Relaxed surfaces of Ba2WMgO6 (Fm-3m)

Miller indices refer to the conventional cell with roughly a = 8.1 Å. A slab's termination, or an adsorbate's site, needn't be the most stable one. Unless it was free, the lattice is the bulk crystal's, which may come from another functional.

A (110) slab (8 Ba, 4 Mg, 24 O and 4 W atoms), relaxed in r2SCAN:
40
Lattice="5.7366 0 0 0 8.1128 0 0 0 27.1361" pbc="T T F"
O 1.407 0 8.009
O 4.33 0 8.009
W 0 0 9.113
Ba 2.868 1.852 9.297
O 0 2.009 9.264
O 0 6.104 9.264
Ba 2.868 6.261 9.297
Mg 0 4.056 9.578
O 1.373 0 10.682
O 4.364 0 10.682
O 1.558 4.056 10.691
O 4.178 4.056 10.691
Mg 2.868 0 12.14
Ba 0 1.945 12.099
O 2.868 2.132 12.133
W 2.868 4.056 12.136
O 2.868 5.981 12.133
Ba 0 6.168 12.099
O 1.485 4.056 13.44
O 4.252 4.056 13.44
O 1.384 0 13.696
O 4.353 0 13.696
W 0 0 15
O 0 1.925 15.003
Ba 2.868 2.112 15.037
Mg 0 4.056 14.996
Ba 2.868 6.001 15.037
O 0 6.188 15.003
O 1.31 0 16.445
O 4.427 0 16.445
O 1.496 4.056 16.454
O 4.241 4.056 16.454
Mg 2.868 0 17.558
Ba 0 2.205 17.839
Ba 0 5.908 17.839
O 2.868 2.048 17.873
O 2.868 6.065 17.873
W 2.868 4.056 18.023
O 1.462 4.056 19.127
O 4.275 4.056 19.127

A (111) slab (12 Ba, 6 Mg, 36 O and 6 W atoms), relaxed in r2SCAN:
60
Lattice="5.7366 0 0 0 9.9361 0 0 0 29.8518" pbc="T T F"
Mg 0 3.31 8.423
O 1.516 4.189 9.003
O 4.221 4.189 9.003
O 0 1.579 9.069
Ba 0 6.762 9.098
Ba 2.868 1.506 9.22
O 2.868 6.525 9.156
O 1.353 9.17 9.207
O 4.384 9.17 9.207
W 2.868 5.01 10.16
W 0 9.895 10.208
O 2.868 3.369 11.282
O 1.479 5.725 11.297
O 4.258 5.725 11.297
O 1.367 0.835 11.37
O 4.37 0.835 11.37
O 0 8.343 11.376
Ba 2.868 8.288 11.367
Ba 0 3.288 11.522
Mg 2.868 1.656 12.577
Mg 0 6.625 12.589
Ba 2.868 4.976 13.729
Ba 0 9.927 13.73
O 1.368 2.53 13.817
O 4.368 2.53 13.817
O 0 4.888 13.805
O 1.505 7.484 13.807
O 4.232 7.484 13.807
O 2.868 9.857 13.817
W 0 3.312 14.926
W 2.868 8.28 14.926
O 0 1.736 16.047
O 1.368 4.094 16.035
O 4.368 4.094 16.035
O 2.868 6.704 16.035
O 1.505 9.076 16.045
O 4.232 9.076 16.045
Ba 2.868 1.648 16.123
Ba 0 6.634 16.122
Mg 0 -0.001 17.263
Mg 2.868 4.968 17.275
Ba 0 3.336 18.33
O 1.367 5.789 18.481
O 4.37 5.789 18.481
O 0 8.218 18.475
Ba 2.868 8.273 18.485
O 1.479 0.899 18.554
O 4.258 0.899 18.554
O 2.868 3.255 18.57
W 0 6.665 19.644
W 2.868 1.614 19.692
Ba 2.868 5.118 20.631
O 1.353 7.39 20.644
O 4.384 7.39 20.644
O 2.868 0.099 20.696
O 1.516 2.435 20.849
O 4.221 2.435 20.849
O 0 5.045 20.783
Ba 0 9.798 20.754
Mg 0 3.314 21.429

A (100) slab (6 Ba, 3 Mg, 18 O and 3 W atoms), relaxed in r2SCAN:
30
Lattice="5.7366 0 0 0 5.7366 0 0 0 27.9692" pbc="T T F"
O 2.868 2.868 7.975
Ba 2.868 0 8.126
W 2.868 2.868 9.804
O 1.517 1.439 9.863
O 4.219 1.439 9.863
O 1.517 4.298 9.863
O 4.219 4.298 9.863
Mg 0 0 10.11
O 2.868 2.868 11.794
Ba 0 2.868 11.871
Ba 2.868 0 11.968
O 0 0 12.062
W 0 0 13.985
O 1.362 1.363 13.985
O 4.375 1.363 13.985
Mg 2.868 2.868 13.985
O 1.362 4.373 13.985
O 4.375 4.373 13.985
O 0 0 15.907
Ba 2.868 0 16.001
Ba 0 2.868 16.098
O 2.868 2.868 16.175
Mg 0 0 17.86
O 1.517 1.439 18.106
O 4.219 1.439 18.106
O 1.517 4.298 18.106
O 4.219 4.298 18.106
W 2.868 2.868 18.165
Ba 2.868 0 19.843
O 2.868 2.868 19.994

A (210) slab (12 Ba, 6 Mg, 36 O and 6 W atoms), relaxed in r2SCAN with the first 30 atoms held:
60
Lattice="8.1128 0 0 -4.0564 9.0704 0 0 0 27.4614" pbc="T T F"
Mg 0 3.628 11.441
O 2.125 3.628 11.441
W 4.056 3.628 11.441
O 5.988 3.628 11.441
O 4.056 8.207 11.355
O 0 8.12 11.528
Ba 2.028 0.907 12.348
Ba 6.085 0.907 12.348
O 4.056 5.355 12.305
O 0 5.529 12.392
O 4.056 2.765 13.169
O 0 2.678 13.342
O -1.931 7.256 13.255
W 0 7.256 13.255
O 1.931 7.256 13.255
Mg 4.056 7.256 13.255
O 0 8.984 14.119
O 0 0.087 14.206
Ba -2.028 4.535 14.163
Ba 2.028 4.535 14.163
O 0 6.393 14.983
W 0 1.814 15.07
O 1.931 1.814 15.07
Mg 4.056 1.814 15.07
O 6.182 1.814 15.07
O 4.056 6.306 15.156
O 0 3.541 15.933
O 4.056 3.715 16.02
Ba -2.028 8.163 15.977
Ba 2.028 8.163 15.977
O 0 1.069 8.048
O 4.056 7.369 8.826
Ba 1.834 2.793 8.893
Ba 6.279 2.793 8.893
O 0 4.484 9.528
W 4.056 9.026 9.513
O 2.022 0.017 9.603
O 6.091 0.017 9.603
O 4.056 4.406 9.715
Mg 4.056 0.104 9.905
O 4.056 1.908 10.531
Ba -2.08 6.322 10.475
Ba 2.08 6.322 10.475
O 0 1.725 10.586
Mg 0 5.522 16.741
O 0 1.022 16.841
O -2.094 5.396 16.849
O 2.094 5.396 16.849
W 4.056 5.463 16.986
O 4.056 1.045 17.115
Ba 2.139 2.762 17.705
Ba 5.973 2.762 17.705
O 4.056 7.193 17.68
O 0 7.226 17.89
O 4.056 4.442 18.5
Mg 4.056 8.922 18.466
O 2.128 0.157 18.581
O 5.985 0.157 18.581
W 0 8.854 18.682
O 0 8.869 20.403
